Relaxed point defects in NdPa2O6 (P-3m1)

Each is one defect in a periodic cell, named by the atoms that it adds and removes. Nearby atoms may have rearranged, and its site needn't be the most stable one. Unless it was free, the lattice is the bulk crystal's, which may come from another functional.

One O vacancy (Nd8O47Pa16, net moment 0.2 μB), relaxed in r2SCAN:
71
Lattice="7.8297 -6.7304 0.0194 0 -6.7033 -9.3944 15.6593 13.4065 18.7888" pbc="T T T"
O 3.922 -6.712 -6.882
Pa 5.88 -7.828 -6.266
Pa 7.83 -11.129 -6.23
O 7.83 -8.954 -5.444
O 3.883 -4.5 -3.955
O 5.869 -7.849 -3.918
O 9.79 -7.849 -3.918
Pa 5.855 -5.589 -3.133
Pa 3.904 -2.23 -3.11
O 7.83 -6.713 -2.518
O 1.971 -3.358 -2.496
O 5.843 -3.368 -2.507
O 5.866 -5.615 -0.951
O 9.794 -5.615 -0.951
O 7.83 -2.281 -0.935
O 3.905 -2.243 -0.918
Nd 7.83 -6.728 -0.085
Nd 11.739 -6.726 0.017
Nd 5.871 -3.37 0.009
Nd 9.788 -3.37 0.009
Nd 7.83 -0.007 0.001
O 5.872 -1.11 0.945
O 9.787 -1.11 0.945
O 7.83 -4.582 1.004
O 11.731 -4.483 0.954
O 13.687 -3.396 2.52
O 9.782 -3.348 2.524
O 7.83 0 2.516
O 11.737 -0.008 2.513
Pa 15.659 -4.496 3.133
Pa 9.779 -1.125 3.128
Pa 3.908 2.217 3.113
Pa 13.637 -1.174 3.159
O 11.755 -2.246 3.942
O 15.659 -2.137 3.863
O 5.872 1.112 3.937
O 9.788 1.112 3.937
O 11.777 2.204 5.439
O 7.83 2.262 5.445
O 13.693 -1.148 5.508
O 17.625 -1.148 5.508
Pa 15.659 -2.253 6.288
Pa 9.804 1.114 6.262
Pa 13.71 1.103 6.283
Pa 11.756 4.473 6.284
O 11.741 -0.026 6.9
O 15.659 -0.028 6.911
O 9.816 3.335 6.887
O 13.688 3.345 6.898
O 15.659 4.44 8.443
O 13.695 1.089 8.466
O 17.624 1.089 8.466
O 11.754 4.46 8.476
Nd 19.58 -0.023 9.412
Nd 13.705 3.335 9.408
Nd 17.614 3.335 9.408
O 19.588 2.22 10.348
O 15.659 2.224 10.35
O 13.791 5.628 10.397
O 17.527 5.628 10.397
O 17.632 3.307 11.915
O 21.536 3.355 11.919
Pa 11.752 8.92 12.507
Pa 17.682 5.529 12.553
O 19.563 4.457 13.336
O 13.818 7.751 13.26
O 17.5 7.751 13.26
O 15.659 8.944 14.906
Pa 17.609 7.806 15.678
Pa 15.659 11.173 15.665
O 19.578 6.677 16.295
